Relaxed structures from a DFT study of a Si vacancy near the interface of SiO2 on Si(001) under 1.5% biaxial tension

They can include metastable forms and reference structures, such as a clean host or a free molecule. Learned potentials proposed many of the starting structures, and made any amorphous part.

A periodic cell (H6O69Si132), relaxed in HSE06:
207
Lattice="11.0519 0 0 0 11.0519 0 0.5807 0.1501 29.684" pbc="T T T"
O 2.857 8.274 0.193
O 8.445 2.704 0.301
Si 1.7 7.175 0.643
Si 1.303 1.246 0.736
Si 4.449 4.166 0.661
Si 9.295 9.214 0.727
Si 3.977 9.411 0.653
Si 7.345 1.571 0.794
Si 7.587 7.461 0.786
Si 9.563 3.775 0.885
Si 2.87 5.472 1.878
Si 5.665 8.285 1.934
Si 5.736 2.773 2.049
Si 8.434 5.553 1.978
Si 0.083 8.284 1.964
Si 2.841 11.013 1.989
Si 8.413 10.964 2.073
Si 0.049 2.6 2.185
Si 4.278 1.346 3.304
Si 1.512 4.095 3.308
Si 4.295 6.823 3.264
Si 1.459 9.641 3.35
Si 7.066 4.168 3.385
Si 9.855 6.836 3.356
Si 6.949 9.657 3.38
Si 9.771 1.221 3.495
Si 2.883 8.211 4.615
Si 2.891 2.713 4.657
Si 8.404 2.707 4.715
Si 0.155 5.452 4.699
Si 5.626 5.478 4.699
Si 8.394 8.225 4.651
Si 5.607 11.029 4.719
Si 0.125 10.942 4.79
Si 1.516 1.327 6.031
Si 4.257 4.076 6.038
Si 9.815 4.063 6.034
Si 1.528 6.842 6.02
Si 7.025 6.846 6.018
Si 4.232 9.595 6.005
Si 7.01 1.336 6.054
Si 9.761 9.562 6.065
Si 8.406 5.439 7.345
Si 5.624 8.213 7.347
Si 5.636 2.698 7.39
Si 11.178 2.679 7.383
Si 2.875 5.453 7.383
Si 11.163 8.185 7.375
Si 2.869 10.974 7.359
Si 8.387 10.973 7.385
Si 4.259 1.286 8.701
Si 9.789 1.296 8.725
Si 1.494 4.057 8.728
Si 7.039 4.069 8.718
Si 4.261 6.834 8.721
Si 9.782 6.791 8.704
Si 1.482 9.595 8.7
Si 6.998 9.568 8.706
Si 2.901 2.674 10.042
Si 2.858 8.221 10.048
Si 8.381 8.16 10.027
Si 5.604 10.93 10.037
Si 8.404 2.673 10.072
Si 5.657 5.448 10.051
Si 11.133 5.408 10.064
Si 11.163 10.954 10.063
Si 6.995 1.242 11.345
Si 1.531 1.289 11.373
Si 4.305 4.043 11.384
Si 1.472 6.809 11.355
Si 7.014 6.808 11.433
Si 9.756 9.529 11.351
Si 4.228 9.584 11.43
Si 9.762 4.053 11.461
Si 5.646 2.592 12.715
Si 11.233 2.667 12.71
Si 2.912 5.467 12.659
Si 11.089 8.121 12.703
Si 8.346 10.88 12.663
Si 8.324 5.402 12.837
Si 5.623 8.195 12.76
Si 2.858 10.975 12.787
Si 9.807 1.189 13.874
Si 1.594 4.098 14.014
Si 1.401 9.523 13.988
Si 4.172 6.881 14.094
Si 6.97 9.583 14.117
Si 4.253 1.311 14.158
Si 7.021 3.869 14.154
Si 9.729 6.793 14.152
Si 8.6 2.548 15.296
O 4.942 6.016 15.282
Si 11.083 10.879 15.278
Si 3.25 3.081 15.416
Si 11.24 5.425 15.365
Si 2.8 8.268 15.361
Si 8.362 8.23 15.482
Si 5.675 11.026 15.507
Si 5.259 4.455 15.664
O 1.119 0.854 15.964
Si 10.321 3.625 16.532
Si 7.439 1.122 16.738
Si 1.692 6.667 16.665
Si 4.111 9.683 16.687
Si 9.523 9.845 16.726
O 2.517 2.741 16.889
Si 1.006 2.096 17
O 5.746 4.318 17.219
Si 7.192 7.367 17.321
O 8.466 10.997 17.255
H 3.22 10.598 17.454
H 9.855 4.007 17.881
O 7.023 2.106 17.99
O 1.059 7.345 18.01
O 10.122 9.092 18.05
Si 5.538 8.698 18.219
O 0.568 1.417 18.407
Si 6.563 3.604 18.428
O 7.805 4.583 18.832
Si 10.802 7.828 18.809
O 9.805 6.546 18.917
O 6.045 10.078 18.971
Si 8.22 6.159 19.066
O 4.947 7.725 19.407
O 5.599 3.429 19.701
Si 11.17 1.374 19.956
O 9.558 1.266 20.224
O 11.292 8.383 20.245
O 4.844 0.952 20.39
Si 5.784 10.695 20.441
O 0.653 2.758 20.57
O 7.898 6.481 20.628
O 0.741 11.054 20.586
Si 4.782 2.527 20.764
O 3.254 3 20.755
Si 4.737 7.946 20.998
O 7.214 11.156 21.016
O 1.755 5.146 21.114
Si 11.122 9.696 21.178
Si 8.771 0.334 21.311
Si 1.841 3.518 21.349
O 3.216 7.491 21.318
O 5.056 9.517 21.312
O 9.529 9.956 21.343
O 5.715 7.015 21.885
Si 2.454 6.269 22.057
Si 7.172 6.337 22.061
O 5.448 2.728 22.223
O 7.089 4.777 22.501
O 0.741 9.389 22.607
O 8.88 1.012 22.766
O 1.601 3.088 22.878
O 3.566 5.422 22.87
O 1.399 6.888 23.102
O 7.944 7.147 23.225
Si 6.304 3.588 23.281
H 2.034 3.546 23.604
Si 0.731 8.221 23.72
O 7.265 2.573 24.096
O 10.287 7.852 24.14
Si 8.21 1.256 24.206
O 5.327 4.285 24.368
Si 4.004 5.199 24.395
Si 8.821 7.383 24.558
O 7.363 10.978 24.662
O 1.523 8.731 25.015
O 2.763 4.374 25.053
O 4.251 6.631 25.083
O 9.44 1.56 25.216
O 8.914 5.965 25.354
O 8.196 8.576 25.476
O 5.658 8.895 25.455
H 2.988 10.71 25.612
Si 7.057 9.72 25.661
O 0.805 2.74 25.866
Si 4.738 7.741 26.157
Si 2.303 9.54 26.173
Si 10.358 2.274 26.333
Si 2.074 3.637 26.321
O 9.589 3.664 26.724
Si 9.156 5.236 26.779
O 3.433 8.5 26.76
O 3.213 2.712 26.991
O 5.436 4.185 27.138
O 6.998 10.382 27.142
O 1.632 4.802 27.331
O 5.582 6.883 27.263
O 1.231 10.071 27.277
O 10.59 1.133 27.482
O 5.412 1.468 27.503
O 10.351 6.065 27.521
O 7.759 5.346 27.582
Si 4.648 2.878 27.713
Si 6.172 5.473 27.824
Si 6.218 0.248 28.219
Si 11.258 10.893 28.233
Si 0.612 5.548 28.326
O 10.152 9.861 28.842
O 1.45 6.739 29.027
H 7.878 7.357 29.04
O 5.194 10.337 29.032
O 7.306 0.946 29.182
O 4.441 3.206 29.285
H 2.483 2.305 29.443
O 11.122 4.458 29.378
O 5.89 5.386 29.424
O 0.975 0.342 29.558

A periodic cell (H6O69Si132, charge -1, net moment 1 μB), relaxed in HSE06:
207
Lattice="11.0519 0 0 0 11.0519 0 0.5807 0.1501 29.684" pbc="T T T"
O 2.872 8.269 0.197
O 8.457 2.701 0.304
Si 1.319 1.244 0.747
Si 4.463 4.167 0.668
Si 1.713 7.172 0.654
Si 9.311 9.218 0.74
Si 3.989 9.407 0.668
Si 7.357 1.569 0.803
Si 7.604 7.463 0.798
Si 9.577 3.774 0.887
Si 2.887 5.471 1.892
Si 5.681 8.283 1.948
Si 8.455 5.553 1.988
Si 0.1 8.284 1.976
Si 2.855 11.01 2.003
Si 5.751 2.775 2.058
Si 8.426 10.966 2.086
Si 0.062 2.6 2.191
Si 4.295 1.346 3.317
Si 1.528 4.091 3.322
Si 4.313 6.821 3.283
Si 7.087 4.17 3.396
Si 9.874 6.836 3.369
Si 1.477 9.639 3.367
Si 6.965 9.656 3.396
Si 9.788 1.222 3.508
Si 2.903 8.211 4.634
Si 2.909 2.713 4.674
Si 8.424 2.711 4.73
Si 0.175 5.453 4.714
Si 5.651 5.476 4.718
Si 8.413 8.226 4.668
Si 5.625 11.031 4.734
Si 0.143 10.943 4.806
Si 1.552 6.839 6.038
Si 7.047 6.85 6.041
Si 4.253 9.597 6.025
Si 1.536 1.324 6.052
Si 7.031 1.337 6.071
Si 4.285 4.07 6.055
Si 9.835 4.067 6.052
Si 9.782 9.562 6.084
Si 0.151 2.684 7.401
Si 5.656 2.687 7.418
Si 8.428 5.441 7.37
Si 2.914 5.458 7.398
Si 5.648 8.223 7.372
Si 11.187 8.183 7.393
Si 2.891 10.972 7.386
Si 8.408 10.976 7.405
Si 4.283 1.269 8.742
Si 9.807 1.304 8.742
Si 1.54 4.059 8.733
Si 7.051 4.074 8.738
Si 9.811 6.793 8.73
Si 1.507 9.587 8.727
Si 7.018 9.581 8.736
Si 4.291 6.843 8.752
Si 8.397 8.164 10.046
Si 2.938 2.685 10.066
Si 8.417 2.68 10.086
Si 11.192 5.411 10.067
Si 5.682 5.456 10.086
Si 2.886 8.222 10.092
Si 5.628 10.92 10.104
Si 11.186 10.956 10.073
Si 1.568 1.282 11.378
Si 6.99 1.289 11.392
Si 4.331 4.053 11.427
Si 9.808 4.066 11.43
Si 1.518 6.796 11.399
Si 9.775 9.537 11.362
Si 7.068 6.794 11.47
Si 4.265 9.539 11.517
Si 11.224 2.645 12.674
Si 2.941 5.449 12.738
Si 11.123 8.136 12.707
Si 8.345 10.891 12.653
Si 5.74 2.729 12.801
Si 8.395 5.371 12.832
Si 2.908 11.013 12.821
Si 5.635 8.082 12.866
Si 9.772 1.226 13.865
Si 1.532 4.064 14.004
Si 1.437 9.537 13.982
Si 6.962 9.592 14.102
Si 4.304 1.412 14.17
Si 9.772 6.807 14.156
Si 6.943 4.173 14.263
Si 4.272 6.689 14.305
Si 8.534 2.671 15.194
Si 11.051 10.882 15.23
Si 2.846 8.269 15.334
Si 11.27 5.435 15.394
Si 3.143 3.088 15.453
Si 8.361 8.261 15.455
Si 5.683 11.06 15.486
O 1.068 0.841 15.96
Si 4.326 5.022 16.167
Si 10.263 3.635 16.503
Si 7.421 1.221 16.65
Si 1.811 6.658 16.675
Si 4.099 9.734 16.661
Si 9.488 9.901 16.701
O 2.428 2.693 16.926
Si 0.91 2.081 16.989
O 3.104 5.72 17.086
Si 7.125 7.403 17.239
O 8.459 11.098 17.225
O 5.47 4.575 17.276
H 3.195 10.659 17.402
O 6.854 2.262 17.809
H 9.796 4 17.86
O 1.08 7.273 18.005
O 10.153 9.115 17.988
Si 5.517 8.749 18.193
Si 6.387 3.736 18.323
O 0.46 1.395 18.393
O 7.678 4.658 18.729
Si 10.802 7.821 18.731
O 9.754 6.576 18.828
Si 8.16 6.208 18.984
O 6.065 10.092 18.987
O 4.94 7.758 19.383
O 5.526 3.46 19.665
Si 11.111 1.366 19.945
O 9.505 1.265 20.246
O 11.264 8.37 20.189
O 4.831 0.964 20.377
Si 5.763 10.704 20.445
O 0.616 2.744 20.56
O 7.89 6.494 20.575
O 0.691 11.046 20.57
Si 4.756 2.541 20.736
O 3.215 2.972 20.783
Si 4.726 7.954 20.971
O 7.175 0.107 21.075
O 1.734 5.135 21.11
Si 11.084 9.671 21.13
Si 8.742 0.31 21.324
Si 1.799 3.506 21.342
O 3.211 7.476 21.3
O 5.016 9.528 21.308
O 9.489 9.926 21.312
O 5.718 7.032 21.86
Si 2.447 6.258 22.038
Si 7.176 6.349 22.012
O 5.445 2.747 22.188
O 7.091 4.79 22.466
O 0.711 9.364 22.559
O 8.902 0.959 22.791
O 1.536 3.1 22.879
O 3.561 5.413 22.857
O 1.403 6.883 23.096
Si 6.31 3.598 23.241
O 7.958 7.143 23.189
H 2 3.548 23.589
Si 0.727 8.221 23.691
O 7.276 2.578 24.051
O 10.291 7.849 24.141
Si 8.208 1.256 24.206
O 5.341 4.288 24.345
Si 4.011 5.191 24.377
Si 8.817 7.383 24.533
O 7.341 10.996 24.68
O 2.777 4.362 25.048
O 1.525 8.762 24.973
O 4.256 6.624 25.068
O 9.428 1.572 25.226
O 8.91 5.974 25.346
O 8.184 8.579 25.445
O 5.647 8.898 25.463
H 3.002 10.712 25.619
Si 7.049 9.722 25.661
O 0.81 2.741 25.871
Si 4.729 7.733 26.149
Si 2.298 9.541 26.155
Si 10.36 2.28 26.335
Si 2.083 3.637 26.319
O 9.595 3.676 26.721
O 3.413 8.484 26.742
Si 9.162 5.248 26.772
O 3.22 2.712 26.997
O 5.451 4.176 27.136
O 7.003 10.37 27.15
O 1.641 4.81 27.322
O 5.572 6.876 27.257
O 1.222 10.069 27.257
O 10.591 1.137 27.482
O 5.419 1.462 27.51
O 10.362 6.072 27.514
O 7.765 5.358 27.576
Si 4.658 2.875 27.717
Si 6.176 5.472 27.822
Si 6.228 0.242 28.229
Si 11.268 10.897 28.231
Si 0.62 5.549 28.324
O 10.166 9.868 28.852
O 1.46 6.733 29.034
O 5.204 10.333 29.043
H 7.897 7.362 29.051
O 7.318 0.944 29.186
O 4.455 3.208 29.287
O 11.125 4.452 29.365
O 5.9 5.384 29.421
O 1.005 0.349 29.54
H 2.508 2.311 29.467

A periodic cell (H6O69Si132, charge -2), relaxed in HSE06:
207
Lattice="11.0519 0 0 0 11.0519 0 0.5807 0.1501 29.684" pbc="T T T"
O 2.86 8.295 0.184
O 8.443 2.725 0.299
Si 1.704 7.195 0.645
Si 1.314 1.272 0.735
Si 4.468 4.179 0.662
Si 9.309 9.241 0.746
Si 3.981 9.431 0.659
Si 7.351 1.586 0.802
Si 7.596 7.49 0.802
Si 9.557 3.799 0.894
Si 2.884 5.494 1.878
Si 5.671 8.314 1.948
Si 8.441 5.581 1.996
Si 0.097 8.309 1.979
Si 2.849 11.04 1.995
Si 5.749 2.797 2.063
Si 8.423 10.993 2.091
Si 0.05 2.622 2.186
Si 4.285 1.375 3.318
Si 1.519 4.121 3.315
Si 4.301 6.852 3.279
Si 7.073 4.201 3.406
Si 9.864 6.868 3.374
Si 1.47 9.673 3.366
Si 6.955 9.689 3.399
Si 9.778 1.256 3.516
Si 2.895 8.247 4.637
Si 2.904 2.749 4.673
Si 8.414 2.748 4.74
Si 0.168 5.487 4.714
Si 5.636 5.517 4.724
Si 8.405 8.262 4.674
Si 5.618 11.066 4.74
Si 0.139 10.98 4.811
Si 1.538 6.88 6.043
Si 7.035 6.891 6.05
Si 4.244 9.636 6.032
Si 1.532 1.369 6.056
Si 7.019 1.378 6.08
Si 4.27 4.112 6.063
Si 9.826 4.108 6.06
Si 9.774 9.603 6.089
Si 0.145 2.73 7.407
Si 5.651 2.741 7.427
Si 2.888 5.494 7.406
Si 8.421 5.487 7.381
Si 11.18 8.232 7.405
Si 5.639 8.266 7.384
Si 2.888 11.023 7.393
Si 8.406 11.024 7.412
Si 4.272 1.338 8.749
Si 9.799 6.843 8.742
Si 4.266 6.879 8.745
Si 1.497 9.648 8.735
Si 7.009 9.639 8.744
Si 9.809 1.353 8.752
Si 1.511 4.106 8.764
Si 7.056 4.117 8.759
Si 2.911 2.728 10.094
Si 8.438 2.725 10.114
Si 5.651 5.489 10.081
Si 11.163 5.467 10.108
Si 8.393 8.224 10.054
Si 2.877 8.275 10.079
Si 5.631 11.004 10.103
Si 11.188 11.027 10.1
Si 1.567 1.331 11.449
Si 7.011 1.349 11.423
Si 4.31 4.092 11.445
Si 1.507 6.863 11.405
Si 7.01 6.866 11.436
Si 9.772 9.607 11.374
Si 9.811 4.097 11.509
Si 4.246 9.632 11.468
Si 2.955 5.544 12.732
Si 11.116 8.214 12.719
Si 8.36 10.948 12.703
Si 5.623 2.663 12.824
Si 11.291 2.732 12.807
Si 8.322 5.456 12.813
Si 5.61 8.216 12.797
Si 2.965 11.072 12.855
Si 9.802 1.271 13.935
Si 1.492 9.572 14.001
Si 1.596 4.242 14.12
Si 9.647 6.918 14.093
Si 6.941 9.644 14.126
Si 6.959 4.07 14.213
Si 4.368 6.763 14.219
Si 4.147 1.556 14.301
Si 8.518 2.645 15.32
Si 11.091 5.544 15.276
Si 2.868 8.219 15.342
Si 11.12 10.913 15.285
Si 8.237 8.214 15.494
Si 5.616 11.114 15.457
Si 5.454 5.046 15.85
O 1.116 0.896 16.027
Si 3.08 4.085 16.047
Si 10.288 3.703 16.485
Si 1.618 6.655 16.595
Si 7.405 1.112 16.725
Si 4.115 9.701 16.663
Si 9.497 9.819 16.67
Si 0.986 2.188 16.998
O 2.635 5.436 16.967
Si 6.847 6.95 17.017
O 2.456 2.892 17.067
O 5.787 4.089 17.227
O 8.474 10.997 17.184
H 3.211 10.569 17.474
H 9.885 4.095 17.853
O 1.001 7.288 17.973
O 10.104 9.107 18.024
O 7.068 1.96 18.101
Si 5.503 8.551 18.117
O 0.475 1.5 18.397
Si 6.589 3.472 18.458
Si 10.727 7.787 18.725
O 9.657 6.569 18.788
O 7.817 4.465 18.889
Si 8.091 6.088 18.928
O 6.15 9.849 18.956
O 4.852 7.623 19.333
O 5.611 3.333 19.744
Si 11.122 1.31 19.927
O 9.515 1.184 20.224
O 11.21 8.276 20.202
O 4.878 0.826 20.321
Si 5.799 10.547 20.368
O 7.798 6.47 20.515
O 0.699 10.952 20.478
Si 4.787 2.389 20.743
O 0.622 2.617 20.685
O 3.245 2.839 20.764
Si 4.669 7.851 20.915
O 7.194 11.018 21.034
O 1.741 5.005 21.14
Si 11.099 9.605 21.107
O 4.998 9.417 21.246
Si 8.745 0.243 21.302
O 3.15 7.398 21.275
Si 1.852 3.378 21.379
O 9.522 9.88 21.37
O 5.641 6.933 21.833
Si 2.417 6.176 22.032
Si 7.113 6.276 21.954
O 5.425 2.595 22.23
O 7.039 4.71 22.405
O 0.77 9.31 22.526
O 8.858 0.947 22.753
O 1.683 2.978 22.933
O 3.549 5.375 22.866
O 1.361 6.801 23.085
Si 6.286 3.528 23.22
O 7.885 7.065 23.154
H 2.115 3.49 23.619
Si 0.698 8.16 23.649
O 10.23 7.833 24.029
O 7.282 2.565 24.067
Si 8.213 1.242 24.185
O 5.331 4.24 24.329
Si 4.024 5.173 24.375
Si 8.774 7.348 24.467
O 7.354 10.984 24.682
O 4.296 6.611 25.046
O 1.448 8.668 24.98
O 2.788 4.38 25.082
O 9.455 1.563 25.185
O 8.911 5.956 25.308
O 8.154 8.543 25.399
O 5.63 8.913 25.472
H 2.936 10.647 25.526
Si 7.049 9.709 25.652
O 0.817 2.75 25.88
Si 4.724 7.728 26.135
Si 2.25 9.49 26.114
Si 10.36 2.277 26.311
Si 2.091 3.638 26.338
O 9.582 3.667 26.696
Si 9.162 5.244 26.74
O 3.385 8.456 26.707
O 3.23 2.705 27.003
O 5.457 4.182 27.125
O 7.02 10.358 27.147
O 1.203 10.055 27.229
O 5.565 6.882 27.254
O 1.654 4.797 27.359
O 10.581 1.132 27.459
O 5.44 1.465 27.491
O 10.372 6.066 27.47
O 7.769 5.374 27.551
Si 4.674 2.874 27.711
Si 6.181 5.479 27.811
Si 6.241 0.242 28.218
Si 11.27 10.901 28.211
Si 0.613 5.563 28.321
O 10.17 9.886 28.856
O 1.441 6.76 29.025
O 5.204 10.343 29.027
H 7.893 7.385 29.053
O 7.321 0.95 29.184
O 4.48 3.207 29.281
O 11.095 4.488 29.369
O 5.91 5.39 29.409
O 1.034 0.373 29.495
H 2.501 2.362 29.473

A periodic cell (H6O69Si132, charge -2), relaxed in HSE06:
207
Lattice="11.0519 0 0 0 11.0519 0 0.5807 0.1501 29.684" pbc="T T T"
O 2.872 8.28 0.19
O 8.458 2.71 0.298
Si 1.714 7.18 0.648
Si 1.327 1.252 0.741
Si 4.473 4.175 0.664
Si 9.317 9.227 0.741
Si 3.994 9.415 0.662
Si 7.36 1.574 0.799
Si 7.608 7.472 0.799
Si 9.576 3.782 0.886
Si 2.89 5.478 1.884
Si 5.684 8.292 1.948
Si 8.457 5.562 1.99
Si 0.104 8.293 1.976
Si 2.861 11.02 1.999
Si 5.757 2.783 2.058
Si 8.429 10.976 2.086
Si 0.064 2.604 2.185
Si 4.299 1.356 3.318
Si 1.53 4.098 3.317
Si 4.314 6.828 3.28
Si 7.09 4.177 3.399
Si 9.878 6.846 3.372
Si 1.481 9.65 3.366
Si 6.968 9.667 3.397
Si 9.79 1.233 3.51
Si 2.906 8.221 4.635
Si 2.911 2.723 4.675
Si 8.425 2.719 4.736
Si 0.179 5.461 4.715
Si 5.652 5.485 4.718
Si 8.416 8.236 4.671
Si 5.629 11.041 4.738
Si 0.146 10.954 4.806
Si 1.553 6.849 6.042
Si 7.046 6.86 6.042
Si 4.256 9.607 6.029
Si 1.538 1.336 6.055
Si 7.032 1.348 6.077
Si 4.285 4.081 6.06
Si 9.837 4.077 6.057
Si 9.785 9.575 6.087
Si 0.152 2.696 7.407
Si 5.655 2.699 7.425
Si 2.915 5.47 7.405
Si 8.427 5.453 7.373
Si 5.65 8.233 7.378
Si 11.188 8.195 7.399
Si 2.892 10.984 7.39
Si 8.411 10.988 7.411
Si 1.538 4.072 8.741
Si 7.051 4.087 8.745
Si 9.807 6.807 8.734
Si 1.509 9.601 8.733
Si 7.02 9.592 8.743
Si 4.282 1.282 8.75
Si 9.808 1.317 8.752
Si 4.29 6.856 8.762
Si 2.937 2.698 10.077
Si 8.417 2.694 10.096
Si 11.186 5.425 10.072
Si 5.684 5.47 10.096
Si 2.885 8.238 10.103
Si 8.399 8.178 10.059
Si 5.628 10.93 10.11
Si 11.187 10.969 10.083
Si 1.568 1.294 11.391
Si 6.988 1.3 11.398
Si 4.328 4.072 11.436
Si 9.804 4.083 11.445
Si 1.507 6.813 11.404
Si 9.778 9.553 11.378
Si 7.067 6.808 11.485
Si 4.268 9.554 11.531
Si 11.224 2.663 12.686
Si 2.939 5.481 12.739
Si 11.118 8.147 12.728
Si 8.34 10.905 12.667
Si 5.738 2.741 12.806
Si 2.913 11.03 12.838
Si 8.397 5.392 12.857
Si 5.64 8.101 12.885
Si 9.768 1.243 13.876
Si 1.539 4.088 14.002
Si 1.448 9.547 13.996
Si 6.981 9.595 14.127
Si 4.304 1.439 14.19
Si 9.746 6.849 14.193
Si 6.925 4.19 14.273
Si 4.281 6.699 14.318
Si 8.521 2.685 15.21
Si 11.049 10.888 15.235
Si 11.274 5.459 15.387
Si 2.867 8.293 15.361
Si 3.167 3.152 15.462
Si 8.304 8.245 15.541
Si 5.683 11.067 15.491
O 1.065 0.857 15.958
Si 4.393 5.076 16.199
Si 10.263 3.66 16.497
Si 7.428 1.208 16.666
Si 1.827 6.665 16.684
Si 4.133 9.74 16.706
Si 9.486 9.884 16.687
O 2.423 2.727 16.915
Si 0.911 2.105 16.974
Si 6.848 7.146 17.049
O 3.13 5.745 17.099
O 8.48 11.097 17.219
O 5.396 4.388 17.317
H 3.219 10.685 17.411
O 6.888 2.197 17.873
H 9.802 4.029 17.854
O 1.054 7.241 18.011
O 10.188 9.143 17.984
Si 5.599 8.695 18.172
O 0.467 1.426 18.389
Si 6.398 3.673 18.362
O 7.666 4.626 18.734
Si 10.759 7.802 18.703
O 9.671 6.601 18.753
Si 8.058 6.235 18.881
O 6.12 10.044 19.015
O 4.941 7.749 19.382
O 5.569 3.407 19.732
Si 11.109 1.341 19.931
O 9.503 1.241 20.239
O 11.213 8.318 20.186
O 4.826 0.916 20.4
O 7.837 6.497 20.514
Si 5.775 10.662 20.453
O 0.679 11.002 20.527
O 0.616 2.694 20.602
Si 4.761 2.49 20.765
O 3.221 2.935 20.796
Si 4.723 7.932 20.958
O 1.732 5.096 21.117
Si 11.067 9.635 21.102
O 7.169 11.151 21.114
Si 8.74 0.298 21.325
O 3.203 7.453 21.291
O 5.021 9.498 21.329
O 9.482 9.912 21.33
Si 1.806 3.467 21.355
O 5.694 7.001 21.869
Si 2.445 6.234 22.026
Si 7.163 6.327 21.956
O 5.421 2.7 22.237
O 7.084 4.765 22.428
O 0.716 9.34 22.531
O 8.918 0.962 22.789
O 1.559 3.077 22.902
O 3.558 5.393 22.855
O 1.401 6.857 23.091
O 7.961 7.108 23.147
Si 6.313 3.59 23.231
H 2.035 3.538 23.596
Si 0.723 8.202 23.665
O 7.293 2.587 24.056
O 10.284 7.839 24.118
Si 8.219 1.262 24.197
O 5.362 4.302 24.344
Si 4.025 5.193 24.367
Si 8.806 7.369 24.489
O 7.349 11.003 24.678
O 1.511 8.749 24.956
O 2.799 4.368 25.062
O 4.261 6.631 25.054
O 9.439 1.571 25.226
O 8.906 5.97 25.327
O 8.168 8.566 25.405
O 5.639 8.913 25.463
Si 7.052 9.722 25.645
H 2.988 10.703 25.593
O 0.819 2.75 25.877
Si 4.726 7.739 26.136
Si 2.286 9.533 26.131
Si 10.366 2.286 26.331
Si 2.095 3.643 26.323
O 9.597 3.681 26.715
O 3.404 8.483 26.727
Si 9.164 5.255 26.755
O 3.227 2.713 27.005
O 5.459 4.178 27.131
O 7.016 10.365 27.142
O 5.568 6.881 27.247
O 1.214 10.068 27.237
O 1.65 4.812 27.331
O 10.598 1.146 27.482
O 5.43 1.462 27.5
O 10.368 6.077 27.494
O 7.769 5.371 27.564
Si 4.67 2.875 27.714
Si 6.18 5.479 27.811
Si 6.24 0.241 28.219
Si 11.275 10.902 28.222
Si 0.619 5.558 28.318
O 10.173 9.879 28.852
O 1.456 6.745 29.029
O 5.212 10.335 29.034
H 7.901 7.369 29.052
O 7.325 0.947 29.179
O 4.476 3.207 29.285
O 11.117 4.468 29.361
O 5.903 5.393 29.41
O 1.031 0.351 29.52
H 2.513 2.329 29.467
